Relaxed surfaces of ScAg12 (Im-3)

Miller indices refer to the conventional cell with roughly a = 7.9 Å. A slab's termination, or an adsorbate's site, needn't be the most stable one. Unless it was free, the lattice is the bulk crystal's, which may come from another functional.

A (110) slab (24 Ag and 2 Sc atoms), relaxed in r2SCAN:
26
Lattice="6.7334 0 0 -2.2445 6.3483 0 0 0 25.8843" pbc="T T F"
Ag -1.704 5.966 7.574
Ag -0.562 2.162 8.49
Ag 2.263 6.157 8.49
Ag 2.227 1.417 9.078
Ag 3.895 3.777 9.078
Ag 0.03 4.74 9.47
Sc -2.237 6.343 10.21
Ag 4.453 1.613 10.823
Ag 0.617 2.568 11.216
Ag 2.273 4.911 11.216
Ag 2.249 0.164 11.914
Ag 5.084 4.173 11.914
Ag 6.101 0.447 12.901
Ag 2.876 2.727 12.983
Ag -0.004 3.01 13.97
Ag 1.649 5.349 13.97
Ag 1.628 0.606 14.668
Ag 4.46 4.612 14.668
Ag 4.525 1.562 15.061
Sc 2.237 3.179 15.674
Ag -0.03 4.783 16.414
Ag 0.018 1.757 16.806
Ag 2.838 5.746 16.806
Ag 2.806 1.012 17.394
Ag 4.471 3.365 17.394
Ag 1.704 3.556 18.31

A (110) slab (24 Ag and 2 Sc atoms), relaxed in r2SCAN with the first 12 atoms held:
26
Lattice="6.7334 0 0 -2.2445 6.3483 0 0 0 24.8765" pbc="T T F"
Sc 2.244 3.174 10.205
Ag 0.005 4.758 10.91
Ag 0.005 1.772 11.224
Ag 2.82 5.753 11.224
Ag 2.82 1.002 11.929
Ag 4.484 3.356 11.929
Ag 1.669 3.581 12.948
Ag -1.669 5.941 12.959
Ag -0.576 2.172 13.978
Ag 2.249 6.167 13.978
Ag 2.24 1.402 14.683
Ag 3.913 3.769 14.683
Ag 6.149 0.413 7.645
Ag 2.804 2.779 7.556
Ag 0.035 2.996 8.448
Ag 1.676 5.317 8.448
Ag 1.729 0.571 9.14
Ag 4.527 4.528 9.14
Ag 4.481 1.593 9.509
Ag 0.016 4.75 14.993
Sc 6.718 0.011 15.79
Ag 4.495 1.583 16.402
Ag 0.658 2.564 16.738
Ag 2.291 4.873 16.738
Ag 2.302 0.139 17.32
Ag 5.125 4.132 17.32

A (100) slab (36 Ag and 3 Sc atoms), relaxed in r2SCAN with the first 13 atoms held:
39
Lattice="7.7751 0 0 0 7.7751 0 0 0 25.1214" pbc="T T F"
Ag 0 1.441 11.346
Ag 1.449 3.888 11.338
Ag 6.326 3.888 11.338
Ag 0 6.334 11.346
Ag 2.438 0 12.343
Ag 5.337 0 12.343
Ag 3.888 2.446 12.335
Ag 3.888 5.329 12.335
Sc 0 0 13.784
Ag 1.441 2.438 13.784
Ag 6.334 2.438 13.784
Ag 1.441 5.337 13.784
Ag 6.334 5.337 13.784
Ag 3.888 2.442 7.512
Ag 3.888 5.333 7.512
Ag 2.413 0 7.562
Ag 5.362 0 7.562
Ag 0 1.402 8.423
Ag 1.463 3.888 8.41
Ag 6.312 3.888 8.41
Ag 0 6.373 8.423
Ag 2.424 1.474 9.916
Ag 5.351 1.474 9.916
Sc 3.888 3.888 9.894
Ag 2.424 6.301 9.916
Ag 5.351 6.301 9.916
Ag 2.449 0 15.13
Ag 5.326 0 15.13
Ag 3.888 2.505 15.234
Ag 3.888 5.27 15.234
Ag 0 1.439 16.25
Ag 0 6.336 16.25
Ag 1.461 3.888 16.327
Ag 6.314 3.888 16.327
Ag 2.484 1.424 17.524
Ag 5.291 1.424 17.524
Ag 2.484 6.351 17.524
Ag 5.291 6.351 17.524
Sc 3.888 3.888 17.849

A (111) slab (60 Ag and 5 Sc atoms), relaxed in r2SCAN with the first 19 atoms held:
65
Lattice="10.9956 0 0 5.4978 9.5225 0 0 0 25.0292" pbc="T T F"
Ag 9.977 2.579 10.846
Ag 14.769 7.35 10.846
Ag 8.241 9.115 10.846
Ag 6.517 0.595 11.939
Ag 2.755 3.581 11.939
Ag 7.222 5.346 11.939
Ag 9.272 0.181 12.51
Ag 1.019 1.402 12.51
Sc 5.498 3.174 12.515
Ag 9.977 4.946 12.519
Ag 12.72 6.167 12.519
Ag 6.203 7.939 12.51
Ag 10.291 7.932 12.519
Ag 3.774 1.002 13.09
Ag 8.241 2.767 13.09
Ag 4.479 5.753 13.09
Ag 12.015 3.769 14.183
Ag 8.252 6.755 14.183
Ag 12.72 8.521 14.183
Ag 12.055 3.728 7.613
Ag 8.196 6.741 7.613
Ag 12.735 8.576 7.613
Sc 10.996 6.348 7.768
Ag 10.284 1.54 7.996
Ag 6.217 1.664 8.032
Ag 3.83 3.306 8.032
Ag 6.446 4.552 8.032
Ag 15.515 8.136 7.996
Ag 7.188 9.368 7.996
Ag 9.256 4.153 8.468
Ag 13.766 5.939 8.468
Ag 9.965 8.952 8.468
Ag 8.259 0.463 9.734
Ag 1.769 2.139 9.734
Ag 6.465 6.921 9.734
Sc 0 0 10.222
Ag 11.685 4.815 10.222
Ag 9.323 6.518 10.222
Ag 11.979 7.712 10.222
Ag 4.514 1.722 10.265
Ag 7.248 3.048 10.265
Ag 4.732 4.753 10.265
Ag 10.307 1.533 14.807
Ag 6.264 1.596 14.764
Ag 3.748 3.3 14.764
Ag 6.482 4.627 14.764
Sc 10.996 6.348 14.807
Ag 15.51 8.159 14.807
Ag 7.17 9.353 14.807
Ag 9.226 4.21 15.295
Ag 13.732 5.885 15.295
Ag 10.028 8.95 15.295
Ag 8.225 0.409 16.561
Ag 1.739 2.195 16.561
Ag 6.529 6.919 16.561
Ag 4.55 1.796 16.997
Ag 7.166 3.042 16.997
Ag 4.778 4.685 16.997
Ag 11.707 4.808 17.033
Ag 9.306 6.503 17.033
Ag 11.974 7.734 17.033
Sc 0 0 17.261
Ag 9.936 2.621 17.416
Ag 14.754 7.294 17.416
Ag 8.297 9.13 17.416
